Relaxed structures: Fm-3m TiN(100) on P213 FeSi(110)

6 cells of TiN(100) on 2 of FeSi(110), with [001] along [001]; the film is strained by +3.9% and −2.0% in the plane and −0.1% along its normal. The learned potential PET-MAD placed the film on the substrate, for up to three pairs of terminations. DFT then relaxed up to 6 Å on each side of the interface, with the rest of the substrate held and the rest of the film rigid, and the same atoms of each slab alone.

The interface (64 Fe, 36 N, 64 Si and 36 Ti atoms), relaxed in r2SCAN+rVV10:
200
Lattice="4.3987 0 0 0 12.4413 0 0 0 50.4" pbc="T T F"
Si 2.655 6.091 6.876
Si 2.655 12.312 6.876
Si 1.746 3.682 7.471
Fe 0.466 5.555 7.451
Si 1.746 9.903 7.471
Fe 0.466 11.775 7.451
Fe 3.926 3.19 8.102
Fe 3.926 9.41 8.102
Fe 1.729 1.525 8.262
Fe 1.729 7.746 8.262
Si 3.979 1.023 8.787
Si 3.979 7.244 8.787
Fe 2.7 5.338 9.01
Fe 2.7 11.559 9.01
Si 0.408 4.687 9.538
Si 0.408 10.908 9.538
Si 2.605 3.083 9.91
Si 2.605 9.303 9.91
Si 1.801 0.586 10.483
Fe 0.481 2.402 10.477
Si 1.801 6.806 10.483
Fe 0.481 8.622 10.477
Fe 3.907 0.006 11.193
Fe 3.907 6.226 11.193
Fe 1.708 4.657 11.359
Fe 1.708 10.878 11.359
Fe 2.692 2.252 12.035
Si 3.994 4.094 12.039
Fe 2.692 8.473 12.035
Si 3.994 10.314 12.039
Si 0.401 1.555 12.599
Si 0.401 7.776 12.599
Si 2.601 0 13.019
Si 2.601 6.221 13.019
Si 1.798 3.678 13.587
Fe 0.497 5.518 13.587
Si 1.798 9.899 13.587
Fe 0.497 11.739 13.587
Fe 3.902 3.11 14.289
Fe 3.902 9.331 14.289
Fe 1.703 1.555 14.44
Fe 1.703 7.776 14.44
Si 3.997 0.988 15.142
Fe 2.696 5.368 15.142
Si 3.997 7.208 15.142
Fe 2.696 11.588 15.142
Si 0.401 4.665 15.71
Si 0.401 10.886 15.71
Si 2.601 3.11 16.13
Si 2.601 9.331 16.13
Si 1.798 0.568 16.697
Fe 0.497 2.408 16.697
Si 1.798 6.788 16.697
Fe 0.497 8.629 16.697
Fe 3.902 0 17.4
Fe 3.902 6.221 17.4
Fe 1.703 4.665 17.55
Fe 1.703 10.886 17.55
Fe 2.696 2.257 18.252
Si 3.997 4.098 18.252
Fe 2.696 8.478 18.252
Si 3.997 10.319 18.252
Si 0.401 1.555 18.82
Si 0.401 7.776 18.82
Si 2.601 0 19.24
Si 2.601 6.221 19.24
Si 1.798 3.678 19.808
Fe 0.497 5.518 19.808
Si 1.798 9.899 19.808
Fe 0.497 11.739 19.808
Fe 3.902 3.11 20.51
Fe 3.902 9.331 20.51
Fe 1.703 1.555 20.661
Fe 1.703 7.776 20.661
Si 3.997 0.988 21.363
Fe 2.696 5.368 21.363
Si 3.997 7.208 21.363
Fe 2.696 11.588 21.363
Si 0.401 4.665 21.93
Si 0.401 10.886 21.93
Si 2.601 3.11 22.35
Si 2.601 9.331 22.35
Si 1.798 0.568 22.918
Fe 0.497 2.408 22.918
Si 1.798 6.788 22.918
Fe 0.497 8.629 22.918
Fe 3.902 0 23.62
Fe 3.902 6.221 23.62
Fe 1.703 4.665 23.771
Fe 1.703 10.886 23.771
Fe 2.696 2.257 24.473
Si 3.997 4.098 24.473
Fe 2.696 8.478 24.473
Si 3.997 10.319 24.473
Si 0.401 1.555 25.041
Si 0.401 7.776 25.041
Si 2.601 0 25.461
Si 2.601 6.221 25.461
Si 1.784 3.672 26
Fe 0.491 5.527 26.014
Fe 0.498 11.727 26.034
Si 1.811 9.904 26.056
Fe 3.913 3.113 26.677
Fe 3.901 9.325 26.785
Fe 1.711 1.545 26.861
Fe 1.694 7.782 26.892
Fe 2.669 5.349 27.513
Si 4.004 0.974 27.602
Si 3.984 7.206 27.601
Fe 2.713 11.581 27.601
Si 0.377 4.683 28.134
Si 0.44 10.914 28.188
Si 2.583 3.181 28.46
Si 2.629 9.248 28.68
Fe 0.526 2.462 29.032
Si 1.738 6.754 28.998
Si 1.815 0.509 29.235
Fe 0.479 8.602 29.261
Fe 3.771 6.241 29.753
Fe 3.981 0.067 29.888
Fe 1.594 4.697 30.042
Fe 1.766 10.791 30.013
Fe 2.732 2.251 30.485
Si 3.837 4.157 30.566
Si 3.981 10.34 30.568
Si 0.557 1.816 31.14
Fe 2.745 8.33 31.097
Si 0.873 6.751 31.193
Ti 2.781 2.216 32.732
Ti 2.897 6.338 32.82
N 0.588 2.214 32.979
Ti 0.693 4.3 33.031
N 0.643 6.394 32.983
N 2.814 8.467 32.985
Ti 0.597 8.572 32.994
N 0.574 10.539 33.027
Ti 2.745 10.563 32.982
Ti 0.569 0.068 33.054
N 2.753 0.144 33.098
N 2.839 4.299 33.086
N 2.833 6.377 35.028
Ti 2.804 8.434 35.025
N 0.586 0.161 35.094
Ti 2.785 0.183 35.11
Ti 0.605 2.227 35.111
N 2.803 2.231 35.08
N 0.627 4.303 35.078
Ti 2.835 4.288 35.082
Ti 0.633 6.383 35.094
N 0.608 8.454 35.053
Ti 0.589 10.53 35.141
N 2.791 10.524 35.076
Ti 0.601 0.161 37.182
N 2.803 0.161 37.22
N 0.608 2.232 37.214
Ti 2.809 2.235 37.223
Ti 0.616 4.309 37.169
N 2.815 4.307 37.208
N 0.617 6.382 37.2
Ti 2.816 6.381 37.202
Ti 0.609 8.446 37.178
N 2.809 8.448 37.172
N 0.605 10.521 37.226
Ti 2.803 10.519 37.204
N 0.611 0.158 39.288
Ti 2.807 0.159 39.317
Ti 0.608 2.232 39.317
N 2.81 2.232 39.288
N 0.611 4.305 39.288
Ti 2.807 4.306 39.317
Ti 0.608 6.38 39.317
N 2.81 6.379 39.288
N 0.611 8.452 39.288
Ti 2.807 8.453 39.317
Ti 0.608 10.527 39.317
N 2.81 10.526 39.288
Ti 0.611 0.157 41.391
N 2.811 0.156 41.413
N 0.612 2.23 41.413
Ti 2.81 2.23 41.391
Ti 0.611 4.304 41.391
N 2.811 4.303 41.413
N 0.612 6.377 41.413
Ti 2.81 6.377 41.391
Ti 0.611 8.451 41.391
N 2.811 8.451 41.413
N 0.612 10.524 41.413
Ti 2.81 10.524 41.391
Ti 2.812 0.156 43.385
Ti 0.613 2.23 43.385
Ti 2.812 4.303 43.385
Ti 0.613 6.377 43.385
Ti 2.812 8.45 43.385
Ti 0.613 10.524 43.385
N 0.614 0.158 43.562
N 2.813 2.231 43.562
N 0.614 4.305 43.562
N 2.813 6.379 43.562
N 0.614 8.452 43.562
N 2.813 10.526 43.562

The strained slab of Fm-3m TiN(100) alone (36 N and 36 Ti atoms), relaxed in r2SCAN+rVV10:
72
Lattice="4.3987 0 0 0 12.4413 0 0 0 24" pbc="T T F"
N 2.811 0.152 6.703
N 0.613 2.226 6.703
N 2.811 4.299 6.703
N 0.612 6.373 6.703
N 2.812 8.446 6.703
N 0.613 10.52 6.703
Ti 0.613 0.152 6.869
Ti 2.811 2.226 6.869
Ti 0.613 4.299 6.869
Ti 2.812 6.373 6.869
Ti 0.612 8.446 6.869
Ti 2.811 10.52 6.869
N 0.613 0.152 8.837
N 2.812 2.226 8.837
N 0.612 4.299 8.836
N 2.812 6.373 8.837
N 0.613 8.447 8.836
N 2.812 10.52 8.837
Ti 2.812 0.152 8.879
Ti 0.613 2.226 8.879
Ti 2.812 4.3 8.879
Ti 0.613 6.373 8.879
Ti 2.812 8.447 8.879
Ti 0.612 10.52 8.879
Ti 0.612 0.152 10.93
Ti 2.812 2.226 10.93
Ti 0.613 4.299 10.93
Ti 2.812 6.373 10.93
Ti 0.612 8.447 10.93
Ti 2.812 10.52 10.93
N 2.811 0.152 10.978
N 0.612 2.226 10.978
N 2.812 4.299 10.978
N 0.612 6.373 10.978
N 2.812 8.447 10.978
N 0.613 10.52 10.978
N 0.615 0.152 13.041
N 2.814 2.226 13.041
N 0.615 4.299 13.041
N 2.814 6.373 13.041
N 0.615 8.446 13.041
N 2.814 10.52 13.041
Ti 2.81 0.153 13.07
Ti 0.611 2.227 13.07
Ti 2.81 4.3 13.07
Ti 0.611 6.374 13.07
Ti 2.81 8.447 13.07
Ti 0.611 10.521 13.07
Ti 0.614 0.151 15.145
Ti 2.813 2.224 15.145
Ti 0.614 4.298 15.145
Ti 2.813 6.372 15.145
Ti 0.614 8.445 15.145
Ti 2.813 10.519 15.145
N 2.814 0.151 15.166
N 0.615 2.224 15.166
N 2.814 4.298 15.166
N 0.615 6.371 15.166
N 2.814 8.445 15.166
N 0.615 10.518 15.166
Ti 2.815 0.15 17.139
Ti 0.616 2.224 17.139
Ti 2.815 4.298 17.139
Ti 0.616 6.371 17.139
Ti 2.815 8.445 17.139
Ti 0.616 10.518 17.139
N 0.617 0.152 17.315
N 2.817 2.226 17.315
N 0.617 4.299 17.315
N 2.817 6.373 17.315
N 0.617 8.446 17.315
N 2.817 10.52 17.315
